Relaxed structures from a DFT study of the reaction N-AlMe(OiPr)* + H → N-AlMe* + iPrOH (ligand's removal by a hydrogen atom; following N-H* + AlMe2(OiPr) → N-AlMe(OiPr)* + CH4; the grafted Al is bonded to one N and one NH2 of the surface) on AlN(10-10), with one NH2 on each top Al and one H on each top N

They can include metastable forms and reference structures, such as a clean host or a free molecule. Learned potentials proposed many of the starting structures, and made any amorphous part.

A slab (Al49CH38N60, net moment 1 μB), relaxed in r2SCAN+rVV10 with the first 72 atoms held:
148
Lattice="10.556 0 0 -4.6852 8.7729 0 0 0 30" pbc="T T F"
H 1.182 0.505 6
H 3.919 1.971 6
H 6.657 3.428 6
H -1.161 4.895 6
H 1.577 6.352 6
H 4.315 7.818 6
H 2.739 0.37 6.476
H 5.476 1.83 6.475
H 8.215 3.294 6.476
H 0.396 4.754 6.475
H 3.135 6.218 6.476
H 5.872 7.679 6.476
N 1.778 0.233 6.77
N 4.515 1.695 6.77
N 7.253 3.156 6.771
N -0.566 4.62 6.77
N 2.173 6.081 6.771
N 4.91 7.544 6.77
H 8.093 1.277 7.665
H 0.274 2.738 7.665
H 3.012 4.201 7.665
H 5.75 5.662 7.665
H -2.068 7.125 7.665
H 0.67 8.586 7.665
Al 1.391 0.721 8.49
Al 4.128 2.183 8.49
Al 6.866 3.645 8.49
Al -0.952 5.107 8.49
Al 1.786 6.569 8.49
Al 4.524 8.031 8.49
N 8.298 0.921 8.607
N 0.48 2.384 8.607
N 3.218 3.846 8.607
N 5.956 5.308 8.607
N -1.863 6.77 8.607
N 0.875 8.232 8.607
N 3.023 0.95 9.423
N 5.761 2.412 9.423
N -2.057 3.875 9.423
N 0.681 5.337 9.423
N 3.418 6.799 9.423
N -4.4 8.261 9.423
Al 6.633 0.752 9.457
Al 9.371 2.214 9.457
Al 1.553 3.676 9.457
Al 4.29 5.138 9.457
Al 7.028 6.6 9.457
Al -0.79 8.062 9.457
Al 0.003 0.001 11.213
N 6.924 0.212 11.232
Al 2.741 1.463 11.213
N -0.894 1.674 11.232
Al 5.479 2.925 11.213
N 1.843 3.136 11.232
Al -2.339 4.387 11.213
N 4.581 4.598 11.232
Al 0.398 5.849 11.213
N -3.237 6.06 11.232
Al 3.136 7.311 11.213
N -0.499 7.522 11.232
Al 5.278 0.001 12.131
N 1.648 0.213 12.116
Al 8.016 1.463 12.131
N 4.386 1.676 12.116
Al 0.198 2.925 12.131
N 7.124 3.138 12.116
Al 2.936 4.387 12.131
N -0.694 4.6 12.116
Al 5.673 5.849 12.131
N 2.043 6.062 12.116
Al -2.145 7.311 12.131
N 4.781 7.524 12.116
Al 1.37 0.733 13.906
N 8.297 0.944 13.919
Al 4.108 2.192 13.908
N 0.475 2.407 13.918
Al 6.843 3.656 13.907
N 3.214 3.867 13.92
Al -0.971 5.118 13.907
N 5.952 5.331 13.918
Al 1.767 6.58 13.906
N -1.867 6.791 13.92
Al 4.503 8.041 13.907
N 0.872 8.254 13.919
Al 6.65 0.737 14.812
N 3.011 0.942 14.805
Al -1.168 2.196 14.821
N 5.753 2.407 14.806
Al 1.569 3.652 14.819
N -2.065 3.868 14.803
Al 4.311 5.114 14.82
N 0.679 5.33 14.808
Al -3.514 6.579 14.821
N 3.412 6.789 14.811
Al -0.777 8.044 14.815
N -4.406 8.254 14.806
Al -0.005 0.027 16.579
N 6.934 0.214 16.6
Al 2.755 1.49 16.594
N -0.88 1.682 16.611
Al 5.437 2.919 16.599
N 1.842 3.134 16.609
Al 8.194 4.411 16.577
N 4.59 4.602 16.609
Al 0.388 5.865 16.585
N 7.31 6.064 16.612
Al 3.126 7.33 16.587
N -0.494 7.522 16.606
N 1.664 0.192 17.429
N 7.127 3.115 17.412
N -0.697 4.585 17.416
N 4.792 7.519 17.432
Al 5.272 0.029 17.464
Al 8.038 1.446 17.529
N 4.371 1.672 17.472
Al 0.209 2.931 17.545
Al 2.967 4.336 17.52
N 2.063 6.024 17.455
Al -2.128 7.279 17.535
Al 5.673 5.84 17.552
H 1.505 0.47 18.399
H 6.96 3.356 18.395
H -0.871 4.985 18.35
H 1.886 6.346 18.41
H 4.565 7.859 18.376
N -1.844 6.682 19.238
N 8.324 0.954 19.272
N 0.462 2.698 19.329
N 3.336 3.747 19.262
N 5.778 5.489 19.333
N 0.787 8.674 19.3
Al 4.348 1.928 19.415
H 9.258 1.194 19.596
H -2.62 6.12 19.581
H 1.745 8.669 19.641
H 3.901 4.459 19.725
H 1.038 2.041 19.832
H 2.46 3.643 19.774
H 5.945 4.6 19.793
H 0.275 7.986 19.837
H 7.688 1.34 19.965
H -0.198 3.097 19.984
H 5.798 6.224 20.028
H -1.597 7.307 19.992
H 2.266 0.462 20.326
C 3.071 1.098 20.722
H 2.588 1.859 21.344
H 3.627 0.456 21.413

A slab (Al49CH38N60, net moment 1 μB), relaxed in r2SCAN+rVV10 with the first 72 atoms held:
148
Lattice="10.556 0 0 -4.6852 8.7729 0 0 0 30" pbc="T T F"
H 1.182 0.505 6
H 3.92 1.971 6
H 6.657 3.428 6
H -1.161 4.895 6
H 1.577 6.352 6
H 4.315 7.818 6
H 2.739 0.37 6.476
H 5.476 1.83 6.475
H 8.215 3.294 6.476
H 0.396 4.754 6.476
H 3.135 6.218 6.476
H 5.872 7.679 6.476
N 1.778 0.233 6.77
N 4.515 1.695 6.77
N 7.253 3.156 6.77
N -0.566 4.62 6.77
N 2.173 6.081 6.771
N 4.91 7.544 6.77
H 8.093 1.277 7.665
H 0.274 2.738 7.665
H 3.012 4.201 7.665
H 5.75 5.662 7.665
H -2.068 7.125 7.665
H 0.67 8.586 7.665
Al 1.391 0.721 8.49
Al 4.128 2.183 8.49
Al 6.866 3.645 8.49
Al -0.952 5.107 8.49
Al 1.786 6.569 8.49
Al 4.524 8.031 8.49
N 8.298 0.921 8.608
N 0.48 2.384 8.607
N 3.218 3.846 8.607
N 5.956 5.308 8.607
N -1.863 6.77 8.607
N 0.875 8.232 8.607
N 3.023 0.95 9.423
N 5.761 2.412 9.423
N -2.057 3.875 9.423
N 0.681 5.337 9.423
N 3.418 6.799 9.423
N -4.4 8.261 9.423
Al 6.633 0.752 9.457
Al 9.371 2.214 9.457
Al 1.553 3.676 9.457
Al 4.29 5.138 9.457
Al 7.028 6.6 9.457
Al -0.79 8.062 9.457
Al 0.003 0.001 11.213
N 6.924 0.212 11.232
Al 2.741 1.463 11.213
N -0.894 1.674 11.232
Al 5.479 2.925 11.213
N 1.844 3.136 11.232
Al -2.339 4.387 11.213
N 4.581 4.598 11.232
Al 0.398 5.849 11.213
N -3.237 6.06 11.232
Al 3.136 7.311 11.213
N -0.499 7.522 11.232
Al 5.278 0.001 12.131
N 1.648 0.214 12.116
Al 8.016 1.463 12.131
N 4.386 1.676 12.116
Al 0.198 2.925 12.131
N 7.124 3.138 12.116
Al 2.936 4.387 12.131
N -0.694 4.6 12.116
Al 5.673 5.849 12.131
N 2.043 6.062 12.116
Al -2.145 7.311 12.131
N 4.781 7.524 12.116
Al 1.374 0.734 13.909
N 8.294 0.945 13.921
Al 4.107 2.192 13.911
N 0.476 2.405 13.918
Al 6.842 3.654 13.909
N 3.215 3.867 13.92
Al -0.973 5.118 13.905
N 5.952 5.33 13.916
Al 1.766 6.58 13.903
N -1.866 6.793 13.921
Al 4.504 8.044 13.905
N 0.871 8.255 13.92
Al 6.645 0.735 14.82
N 3.015 0.946 14.819
Al -1.168 2.196 14.821
N 5.749 2.406 14.815
Al 1.569 3.649 14.817
N 8.488 3.867 14.8
Al 4.312 5.114 14.817
N 0.677 5.327 14.798
Al -3.515 6.58 14.818
N 3.414 6.789 14.8
Al -0.776 8.046 14.822
N -4.404 8.257 14.803
Al -0.006 0.029 16.574
N 6.925 0.222 16.608
Al 2.766 1.477 16.616
N -0.877 1.684 16.612
Al 5.445 2.911 16.609
N 1.853 3.125 16.608
Al 8.196 4.413 16.574
N 4.592 4.595 16.61
Al 0.382 5.876 16.57
N 7.304 6.062 16.607
Al 3.117 7.339 16.569
N -0.499 7.534 16.611
N 1.659 0.182 17.441
N 7.134 3.118 17.42
N -0.687 4.58 17.398
N 2.057 6.034 17.412
N 4.783 7.524 17.41
Al 5.286 0.004 17.54
Al 8.04 1.444 17.533
N 4.381 1.671 17.54
Al 0.214 2.933 17.54
Al 2.945 4.377 17.481
Al 5.666 5.853 17.542
Al -2.127 7.267 17.536
H -0.91 4.995 18.32
H 1.824 6.405 18.346
H 1.499 0.451 18.413
H 6.969 3.358 18.403
H 4.556 7.877 18.351
N -1.807 6.635 19.209
N 1.018 8.185 19.223
N 8.376 0.945 19.264
N 0.493 2.716 19.331
N 3.278 3.877 19.265
N 5.711 5.578 19.343
Al 4.282 2.203 19.394
H 1.968 8.351 19.539
H 9.274 1.273 19.607
H 2.381 3.783 19.748
H 3.839 4.624 19.685
H 1.01 2.006 19.829
H 6.03 4.753 19.838
H -2.57 6.331 19.797
H -1.028 6.929 19.777
H 7.688 1.201 19.965
H -0.162 3.131 19.981
H 5.725 6.363 19.982
H 0.414 8.29 20.024
H 2.559 0.366 20.273
C 3.24 1.115 20.697
H 2.645 1.793 21.321
H 3.877 0.564 21.395
